Relaxed structures from a DFT study of ScCl2 adsorbed on Sc/Si-terminated ScSi(010) (axes c < a < b)

They can include metastable forms and reference structures, such as a clean host or a free molecule. Learned potentials proposed many of the starting structures, and made any amorphous part.

A slab (Cl2Sc33Si32, net moment 1.8 μB), relaxed in rev-vdW-DF2 with the first 32 atoms held:
67
Lattice="10.8048 0 0 -0.896 10.7675 0 0 0 25" pbc="T T F"
Sc 0.619 0.673 6
Sc 6.022 0.673 6
Sc 3.096 3.365 6
Sc 8.499 3.365 6
Sc 0.171 6.057 6
Sc 5.574 6.057 6
Sc 2.648 8.749 6
Sc 8.051 8.749 6
Si 3.321 0.673 6.562
Si 8.723 0.673 6.562
Si 0.395 3.365 6.562
Si 5.798 3.365 6.562
Si 2.873 6.057 6.562
Si 8.275 6.057 6.562
Si -0.053 8.749 6.562
Si 5.35 8.749 6.562
Si 4.559 2.019 8.182
Si 9.961 2.019 8.182
Si 1.634 4.711 8.182
Si 7.036 4.711 8.182
Si 4.111 7.403 8.182
Si 9.514 7.403 8.182
Si 1.186 10.095 8.182
Si 6.588 10.095 8.182
Sc 1.858 2.019 8.744
Sc 7.26 2.019 8.744
Sc 4.335 4.711 8.744
Sc 9.738 4.711 8.744
Sc 1.41 7.403 8.744
Sc 6.812 7.403 8.744
Sc 3.887 10.095 8.744
Sc 9.289 10.095 8.744
Sc 4.551 2.01 10.934
Sc 9.956 2.019 10.934
Sc 1.629 4.705 10.937
Sc 7.035 4.715 10.941
Sc 4.112 7.399 10.94
Sc 9.519 7.408 10.937
Sc 1.191 10.093 10.934
Sc 6.596 10.103 10.934
Si 1.855 2.02 11.491
Si 7.255 2.024 11.501
Si 4.326 4.706 11.493
Si 9.735 4.717 11.509
Si 1.412 7.396 11.509
Si 6.822 7.408 11.494
Si 3.891 10.09 11.501
Si 9.292 10.093 11.491
Si 3.089 3.353 13.141
Si 8.499 3.364 13.143
Si 0.172 6.056 13.142
Si 5.574 6.057 13.103
Si 2.649 8.749 13.144
Si 8.058 8.761 13.142
Si 0.619 0.673 13.152
Si 6.021 0.673 13.156
Sc 3.318 0.671 13.579
Sc 8.725 0.673 13.579
Sc 0.396 3.359 13.584
Sc 5.789 3.385 13.609
Sc 5.357 8.729 13.609
Sc -0.054 8.754 13.584
Sc 2.881 6.05 13.71
Sc 8.268 6.063 13.71
Sc 5.574 6.053 15.694
Cl 3.187 6.02 16.271
Cl 7.962 6.088 16.27

A slab (Cl2Sc33Si32, net moment 1.8 μB), relaxed in rev-vdW-DF2 with the first 32 atoms held:
67
Lattice="10.8048 0 0 -0.896 10.7675 0 0 0 25" pbc="T T F"
Sc 0.619 0.673 6
Sc 6.022 0.673 6
Sc 3.096 3.365 6
Sc 8.499 3.365 6
Sc 0.171 6.057 6
Sc 5.574 6.057 6
Sc 2.648 8.749 6
Sc 8.051 8.749 6
Si 3.321 0.673 6.562
Si 8.723 0.673 6.562
Si 0.395 3.365 6.562
Si 5.798 3.365 6.562
Si 2.873 6.057 6.562
Si 8.275 6.057 6.562
Si -0.053 8.749 6.562
Si 5.35 8.749 6.562
Si 4.559 2.019 8.182
Si 9.961 2.019 8.182
Si 1.634 4.711 8.182
Si 7.036 4.711 8.182
Si 4.111 7.403 8.182
Si 9.514 7.403 8.182
Si 1.186 10.095 8.182
Si 6.588 10.095 8.182
Sc 1.858 2.019 8.744
Sc 7.26 2.019 8.744
Sc 4.335 4.711 8.744
Sc 9.738 4.711 8.744
Sc 1.41 7.403 8.744
Sc 6.812 7.403 8.744
Sc 3.887 10.095 8.744
Sc 9.289 10.095 8.744
Sc 4.553 2.019 10.934
Sc 9.953 2.011 10.933
Sc 1.633 4.715 10.94
Sc 7.03 4.705 10.937
Sc 4.116 7.407 10.937
Sc 9.514 7.399 10.94
Sc 1.194 10.103 10.934
Sc 6.593 10.093 10.934
Si 1.853 2.023 11.501
Si 7.257 2.02 11.491
Si 4.332 4.716 11.509
Si 9.728 4.706 11.494
Si 1.418 7.408 11.494
Si 6.814 7.396 11.509
Si 3.889 10.092 11.491
Si 9.293 10.09 11.502
Si 3.096 3.364 13.144
Si 8.492 3.352 13.141
Si 0.172 6.056 13.102
Si 5.574 6.056 13.142
Si 8.05 8.748 13.143
Si 2.656 8.76 13.142
Si 0.619 0.673 13.156
Si 6.021 0.672 13.152
Sc 3.323 0.674 13.579
Sc 8.719 0.672 13.578
Sc 0.388 3.383 13.607
Sc 5.798 3.358 13.584
Sc -0.044 8.73 13.609
Sc 5.349 8.753 13.584
Sc 8.283 6.049 13.712
Sc 2.864 6.062 13.709
Sc 0.173 6.069 15.695
Cl 8.59 6.02 16.27
Cl 2.56 6.092 16.27

A slab (Cl2Sc33Si32, net moment 1.6 μB), relaxed in rev-vdW-DF2 with the first 32 atoms held:
67
Lattice="10.8048 0 0 -0.896 10.7675 0 0 0 25" pbc="T T F"
Sc 0.619 0.673 6
Sc 6.022 0.673 6
Sc 3.096 3.365 6
Sc 8.499 3.365 6
Sc 0.171 6.057 6
Sc 5.574 6.057 6
Sc 2.648 8.749 6
Sc 8.051 8.749 6
Si 3.321 0.673 6.562
Si 8.723 0.673 6.562
Si 0.395 3.365 6.562
Si 5.798 3.365 6.562
Si 2.873 6.057 6.562
Si 8.275 6.057 6.562
Si -0.053 8.749 6.562
Si 5.35 8.749 6.562
Si 4.559 2.019 8.182
Si 9.961 2.019 8.182
Si 1.634 4.711 8.182
Si 7.036 4.711 8.182
Si 4.111 7.403 8.182
Si 9.514 7.403 8.182
Si 1.186 10.095 8.182
Si 6.588 10.095 8.182
Sc 1.858 2.019 8.744
Sc 7.26 2.019 8.744
Sc 4.335 4.711 8.744
Sc 9.738 4.711 8.744
Sc 1.41 7.403 8.744
Sc 6.812 7.403 8.744
Sc 3.887 10.095 8.744
Sc 9.289 10.095 8.744
Sc 4.559 2.024 10.943
Sc 9.956 2.009 10.931
Sc 1.639 4.711 10.943
Sc 7.041 4.718 10.935
Sc 4.118 7.408 10.935
Sc 9.515 7.398 10.932
Sc 1.177 10.089 10.931
Sc 6.583 10.096 10.932
Si 1.858 2.019 11.507
Si 7.26 2.022 11.508
Si 4.34 4.716 11.504
Si 9.741 4.703 11.496
Si 1.413 7.402 11.508
Si 6.809 7.399 11.493
Si 3.878 10.097 11.497
Si 9.285 10.09 11.483
Si 0.601 0.654 13.139
Si 6.015 0.662 13.138
Si 3.113 3.383 13.146
Si 8.516 3.36 13.145
Si 0.161 6.05 13.138
Si 5.58 6.064 13.143
Si 2.642 8.764 13.146
Si 8.048 8.746 13.151
Sc 3.294 0.703 13.623
Sc 8.721 0.664 13.581
Sc 0.427 3.342 13.62
Sc 8.274 6.056 13.579
Sc -0.062 8.747 13.581
Sc 5.348 8.747 13.579
Sc 5.808 3.356 13.681
Sc 2.863 6.065 13.683
Sc 3.243 3.513 15.732
Cl 5.608 3.197 16.232
Cl 2.711 5.84 16.232
